Relaxed structures: Cu9Ga4 with Pt on 7 of 36 Cu sites and Al on 3 of 16 Ga sites

The cell and atoms relaxed within their starting symmetry. The learned potential PET-MAD chose the sites of any additives.

The crystal (Al3Cu29Ga13Pt7), relaxed in r2SCAN:
52
Lattice="8.7737 -0.0334 0.03 -0.0336 8.8148 0.0422 0.0301 0.0419 8.7697" pbc="T T T"
Pt 8.735 5.664 0.07
Cu 3.049 8.792 0.115
Cu 3.084 2.684 0.168
Cu 5.787 6.063 0.159
Ga 1.204 1.268 1.206
Cu 4.357 4.437 1.301
Al 7.542 7.595 1.27
Cu 7.321 1.512 1.484
Cu 1.492 7.361 1.504
Ga 7.02 4.125 1.581
Ga 1.78 4.739 1.609
Ga 4.706 1.555 1.827
Ga 4.059 7.222 1.77
Cu 0.127 3.03 2.734
Pt 2.759 2.783 2.824
Cu 8.65 5.83 2.798
Pt 5.987 6.037 2.814
Cu 2.76 0.133 2.971
Pt 0.026 0.032 3.101
Cu 6.029 8.689 3.064
Cu 5.3 3.478 3.506
Cu 3.468 5.324 3.524
Ga 7.244 1.775 4.146
Ga 1.597 7.027 4.131
Cu 4.365 1.283 4.435
Cu 1.315 4.434 4.425
Cu 7.49 4.414 4.423
Cu 4.343 7.498 4.45
Al 1.518 1.734 4.715
Ga 7.23 7.027 4.733
Cu 3.461 3.493 5.347
Cu 5.282 5.33 5.333
Cu 0.012 8.676 5.73
Cu 6.074 0.11 5.779
Cu 2.67 8.541 5.852
Cu 2.83 5.954 5.979
Pt 6.001 2.77 6.062
Cu 8.635 3.135 6.116
Cu 0.245 5.914 6.08
Ga 4.076 1.486 7.014
Ga 4.649 7.233 7.046
Ga 6.995 4.772 7.198
Pt 1.396 1.471 7.331
Ga 1.786 4.132 7.282
Cu 7.298 7.361 7.307
Al 7.584 1.223 7.524
Cu 4.377 4.474 7.493
Ga 1.149 7.712 7.699
Cu 2.925 6.14 8.581
Cu 5.809 2.787 8.686
Pt 5.738 0.041 8.784
Cu 8.688 3.105 8.812
